Relaxed structures: P43212 ZnP2(001) on Fm-3m Rb2SnCl6(100)

2 cells of ZnP2(001) on 1 of Rb2SnCl6(100), with [1-10] along [011]; the film is strained by −0.5% and −0.5% in the plane and +0.4% along its normal. The learned potential PET-MAD placed the film on the substrate, for up to three pairs of terminations. DFT then relaxed up to 6 Å on each side of the interface, with the rest of the substrate held and the rest of the film rigid, and the same atoms of each slab alone.

The interface (24 Cl, 32 P, 8 Rb, 4 Sn and 16 Zn atoms), relaxed in r2SCAN+rVV10:
84
Lattice="7.087 0 0 0 7.087 0 0 0 53.76" pbc="T T F"
Cl 3.537 3.537 7.344
Rb 3.535 0.002 7.76
Cl 1.82 1.81 9.845
Cl 5.266 1.808 9.838
Sn 3.545 3.539 9.809
Cl 1.823 5.269 9.842
Cl 5.266 5.269 9.834
Rb 0.003 3.543 12.331
Cl 3.549 3.543 12.259
Rb 3.546 7.085 12.403
Cl 7.085 7.086 12.427
Sn 0 0 14.873
Cl 1.728 1.728 14.873
Cl 5.359 1.728 14.873
Cl 1.728 5.359 14.873
Cl 5.359 5.359 14.873
Cl 0 0 17.316
Rb 3.543 0 17.379
Rb 0 3.543 17.379
Cl 3.543 3.543 17.441
Cl 1.816 1.816 19.885
Cl 5.271 1.816 19.885
Sn 3.543 3.543 19.885
Cl 1.816 5.271 19.885
Cl 5.271 5.271 19.885
Cl 3.538 3.553 22.332
Rb -0.001 3.528 22.356
Rb 3.538 7.067 22.42
Cl 0.01 7.012 22.463
Cl 1.719 1.713 24.841
Cl 5.342 1.711 24.804
Cl 5.341 5.38 24.945
Sn 7.076 7.085 24.909
Cl 1.716 5.377 24.985
Rb 7.034 3.448 26.892
Cl 7.034 0.166 27.458
P 3.629 0.822 29.815
P 0.104 4.381 29.965
Zn 0.119 6.735 30.04
Zn 3.676 3.104 30.293
P 1.949 0.543 31.172
P 5.364 0.527 31.193
P 1.816 4.06 31.314
P 5.5 4.117 31.272
P 1.407 2.274 32.472
P 4.957 5.899 32.465
Zn 6.112 2.274 32.623
Zn 2.58 5.873 32.624
Zn 2.574 2.423 34.488
Zn 6.122 5.979 34.486
P 4.947 2.416 34.645
P 1.407 5.967 34.644
P 1.907 0.645 35.88
P 5.407 0.677 35.854
P 1.863 4.221 35.854
P 5.45 4.189 35.88
P 3.635 0.153 37.076
P 0.092 3.697 37.076
Zn 0.107 1.322 37.251
Zn 3.651 4.866 37.251
Zn 3.541 1.319 39.093
Zn 7.085 4.863 39.093
P 0.009 0.142 39.266
P 3.552 3.686 39.266
P 1.753 0.625 40.462
P 5.327 0.669 40.484
P 1.783 4.213 40.484
P 5.297 4.169 40.462
P 5.821 2.397 41.682
P 2.277 5.941 41.682
Zn 1.109 2.413 41.857
Zn 4.652 5.957 41.857
Zn 4.655 2.313 43.695
Zn 1.111 5.856 43.695
P 2.29 2.321 43.853
P 5.834 5.865 43.853
P 5.401 0.53 45.052
P 1.69 0.583 45.098
P 1.857 4.073 45.052
P 5.234 4.126 45.098
Zn 7.071 3.132 46.047
Zn 3.528 6.675 46.047
P 0.016 0.841 46.457
P 3.559 4.385 46.457

The strained slab of P43212 ZnP2(001) alone (32 P and 16 Zn atoms), relaxed in r2SCAN+rVV10:
48
Lattice="7.087 0 0 0 7.087 0 0 0 30.24" pbc="T T F"
P 3.628 0.78 6.796
P 0.084 4.323 6.797
Zn 3.668 3.073 7.225
Zn 0.124 6.617 7.225
P 1.967 0.525 8.175
P 5.335 0.489 8.202
P 1.792 4.033 8.202
P 5.51 4.069 8.175
P 1.396 2.279 9.417
P 4.941 5.822 9.418
Zn 6.104 2.264 9.577
Zn 2.561 5.808 9.576
Zn 2.565 2.384 11.433
Zn 6.109 5.928 11.434
P 4.936 2.374 11.593
P 1.393 5.917 11.593
P 1.901 0.599 12.826
P 5.401 0.631 12.8
P 5.445 4.143 12.826
P 1.858 4.174 12.8
P 3.63 0.107 14.022
P 0.086 3.65 14.022
Zn 0.102 1.276 14.197
Zn 3.645 4.819 14.197
Zn 3.536 1.273 16.039
Zn 7.079 4.816 16.039
P 0.003 0.096 16.212
P 3.547 3.639 16.212
P 1.748 0.579 17.408
P 5.321 0.623 17.43
P 5.291 4.122 17.408
P 1.778 4.166 17.43
P 5.815 2.351 18.628
P 2.272 5.895 18.628
Zn 1.103 2.367 18.803
Zn 4.647 5.91 18.803
Zn 4.649 2.266 20.641
Zn 1.106 5.81 20.641
P 2.284 2.275 20.799
P 5.828 5.818 20.799
P 1.685 0.536 22.044
P 5.395 0.483 21.998
P 1.852 4.027 21.998
P 5.228 4.08 22.044
Zn 7.066 3.085 22.994
Zn 3.522 6.629 22.994
P 0.01 0.794 23.403
P 3.554 4.338 23.403
